Relaxed crystal structures

RuTa3Se8 (Imm2), relaxed in vdW-DF3-opt2:
{"group": "Imm2", "cell": {"a": 3.453, "b": 25.064, "c": 5.843}, "sites": [["Ru", "2a", 0, 0, 0], ["Ta", "2b", 0, 0.5, 0.0131], ["Ta", "4d", 0, 0.2505, 0.9934], ["Se", "4d", 0, 0.067, 0.6777], ["Se", "4d", 0, 0.182, 0.3272], ["Se", "4d", 0, 0.3165, 0.33], ["Se", "4d", 0, 0.4373, 0.6633]]}

RuTa4Te4 (Ibam), relaxed in vdW-DF3-opt2:
{"group": "Ibam", "cell": {"a": 10.515, "b": 18.338, "c": 4.926}, "sites": [["Ru", "4a", 0, 0, 0.25], ["Ta", "8j", 0.0873, 0.119, 0], ["Ta", "8j", 0.21, 0.9506, 0], ["Te", "8j", 0.1435, 0.7997, 0], ["Te", "8j", 0.1476, 0.5835, 0]]}

KTa2RuTe3 (P21/m), relaxed in vdW-DF3-opt2:
{"group": "P2_1/m", "cell": {"a": 9.403, "b": 4.66, "c": 9.607, "beta": 118.69}, "sites": [["K", "2e", 0.3263, 0.25, 0.6583], ["Ru", "2e", 0.1461, 0.25, 0.1781], ["Ta", "2e", 0.0293, 0.25, 0.8525], ["Ta", "2e", 0.8176, 0.25, 0.9613], ["Te", "2e", 0.6896, 0.25, 0.6256], ["Te", "2e", 0.3751, 0.25, 0.0745], ["Te", "2e", 0.9343, 0.25, 0.3016]]}

CsTa2RuTe3 (P21/m), relaxed in vdW-DF3-opt2:
{"group": "P2_1/m", "cell": {"a": 10.009, "b": 4.653, "c": 10.03, "beta": 118.71}, "sites": [["Cs", "2e", 0.3293, 0.25, 0.6646], ["Ru", "2e", 0.1431, 0.25, 0.168], ["Ta", "2e", 0.019, 0.25, 0.8531], ["Ta", "2e", 0.8315, 0.25, 0.971], ["Te", "2e", 0.6984, 0.25, 0.6468], ["Te", "2e", 0.3476, 0.25, 0.0557], ["Te", "2e", 0.9538, 0.25, 0.2986]]}

KTa2RuSe3 (P21/m), relaxed in vdW-DF3-opt2:
{"group": "P2_1/m", "cell": {"a": 8.874, "b": 4.569, "c": 8.945, "beta": 117.91}, "sites": [["K", "2e", 0.3296, 0.25, 0.6534], ["Ru", "2e", 0.1524, 0.25, 0.1867], ["Ta", "2e", 0.0289, 0.25, 0.8389], ["Ta", "2e", 0.8075, 0.25, 0.961], ["Se", "2e", 0.695, 0.25, 0.6285], ["Se", "2e", 0.3636, 0.25, 0.0661], ["Se", "2e", 0.9328, 0.25, 0.2986]]}

Cs2Ta3Ru2MoTe6 (Pm), relaxed in vdW-DF3-opt2:
{"group": "Pm", "cell": {"a": 10.072, "b": 4.614, "c": 9.973, "beta": 118.91}, "sites": [["Cs", "1a", 0.3293, 0, 0.6646], ["Ru", "1a", 0.1482, 0, 0.1708], ["Ta", "1a", 0.0176, 0, 0.8581], ["Mo", "1a", 0.8327, 0, 0.9714], ["Te", "1a", 0.6967, 0, 0.6522], ["Te", "1a", 0.35, 0, 0.0536], ["Te", "1a", 0.9517, 0, 0.293], ["Cs", "1b", 0.6704, 0.5, 0.3339], ["Ru", "1b", 0.8574, 0.5, 0.8293], ["Ta", "1b", 0.9802, 0.5, 0.1402], ["Ta", "1b", 0.1737, 0.5, 0.0294], ["Te", "1b", 0.3027, 0.5, 0.3538], ["Te", "1b", 0.6545, 0.5, 0.9372], ["Te", "1b", 0.046, 0.5, 0.6995]]}

CsTa2RuTe2Se (P21/m), relaxed in vdW-DF3-opt2:
{"group": "P2_1/m", "cell": {"a": 9.68, "b": 4.62, "c": 10.078, "beta": 119.66}, "sites": [["Cs", "2e", 0.2981, 0.25, 0.6497], ["Ru", "2e", 0.1497, 0.25, 0.1703], ["Ta", "2e", 0.0214, 0.25, 0.8513], ["Ta", "2e", 0.827, 0.25, 0.9662], ["Te", "2e", 0.6888, 0.25, 0.6395], ["Te", "2e", 0.3625, 0.25, 0.0617], ["Se", "2e", 0.9507, 0.25, 0.2701]]}

CsTa2RuTe3 (P21/m), relaxed in vdW-DF3-opt2:
{"group": "P2_1/m", "cell": {"a": 20.201, "b": 4.655, "c": 10.016, "beta": 119.55}, "sites": [["Cs", "2e", 0.1671, 0.25, 0.673], ["Cs", "2e", 0.6657, 0.25, 0.6554], ["Ru", "2e", 0.0714, 0.25, 0.1707], ["Ta", "2e", 0.0097, 0.25, 0.8533], ["Ta", "2e", 0.9158, 0.25, 0.9682], ["Te", "2e", 0.8496, 0.25, 0.6416], ["Te", "2e", 0.1734, 0.25, 0.0622], ["Te", "2e", 0.9768, 0.25, 0.2982], ["Ru", "2e", 0.4157, 0.25, 0.9781], ["Ta", "2e", 0.5734, 0.25, 0.1628], ["Ta", "2e", 0.5146, 0.25, 0.8598], ["Te", "2e", 0.677, 0.25, 0.0449], ["Te", "2e", 0.4718, 0.25, 0.2922], ["Te", "2e", 0.3507, 0.25, 0.661]]}

KTa2RuTe3 (P21/m), relaxed in vdW-DF3-opt2:
{"group": "P2_1/m", "cell": {"a": 19.139, "b": 4.658, "c": 9.499, "beta": 119.15}, "sites": [["K", "2e", 0.1681, 0.25, 0.673], ["K", "2e", 0.6664, 0.25, 0.6554], ["Ru", "2e", 0.0717, 0.25, 0.1812], ["Ta", "2e", 0.0148, 0.25, 0.851], ["Ta", "2e", 0.9101, 0.25, 0.9588], ["Te", "2e", 0.8471, 0.25, 0.619], ["Te", "2e", 0.1852, 0.25, 0.0804], ["Te", "2e", 0.967, 0.25, 0.3039], ["Ru", "2e", 0.4102, 0.25, 0.9709], ["Ta", "2e", 0.5747, 0.25, 0.1733], ["Ta", "2e", 0.519, 0.25, 0.8568], ["Te", "2e", 0.6886, 0.25, 0.057], ["Te", "2e", 0.4633, 0.25, 0.2998], ["Te", "2e", 0.3473, 0.25, 0.639]]}

KTa2RuTe3 (Pm), relaxed in vdW-DF3-opt2:
{"group": "Pm", "cell": {"a": 9.721, "b": 4.632, "c": 9.662, "beta": 121.33}, "sites": [["K", "1a", 0.3333, 0, 0.6667], ["Ta", "1a", 0.1245, 0, 0.1642], ["Ta", "1a", 0.0293, 0, 0.8478], ["Ta", "1a", 0.8038, 0, 0.9701], ["Te", "1a", 0.6839, 0, 0.6253], ["Te", "1a", 0.3684, 0, 0.0703], ["Te", "1a", 0.932, 0, 0.3154], ["K", "1b", 0.6664, 0.5, 0.3406], ["Ta", "1b", 0.8671, 0.5, 0.8481], ["Ru", "1b", 0.9603, 0.5, 0.1545], ["Ru", "1b", 0.1794, 0.5, 0.0403], ["Te", "1b", 0.2873, 0.5, 0.3637], ["Te", "1b", 0.627, 0.5, 0.9505], ["Te", "1b", 0.0813, 0.5, 0.7145]]}

KTa2RuTe3 (Pm), relaxed in vdW-DF3-opt2:
{"group": "Pm", "cell": {"a": 9.523, "b": 4.666, "c": 9.692, "beta": 120.41}, "sites": [["K", "1a", 0.3333, 0, 0.6667], ["Ru", "1a", 0.1402, 0, 0.1662], ["Ta", "1a", 0.0212, 0, 0.8357], ["Ta", "1a", 0.8194, 0, 0.9597], ["Te", "1a", 0.6698, 0, 0.6103], ["Te", "1a", 0.3711, 0, 0.0753], ["Te", "1a", 0.9529, 0, 0.2989], ["K", "1b", 0.6747, 0.5, 0.3315], ["Ru", "1b", 0.9603, 0.5, 0.1328], ["Ta", "1b", 0.1701, 0.5, 0.0246], ["Ta", "1b", 0.8448, 0.5, 0.8036], ["Te", "1b", 0.073, 0.5, 0.6861], ["Te", "1b", 0.2788, 0.5, 0.3553], ["Te", "1b", 0.6272, 0.5, 0.939]]}
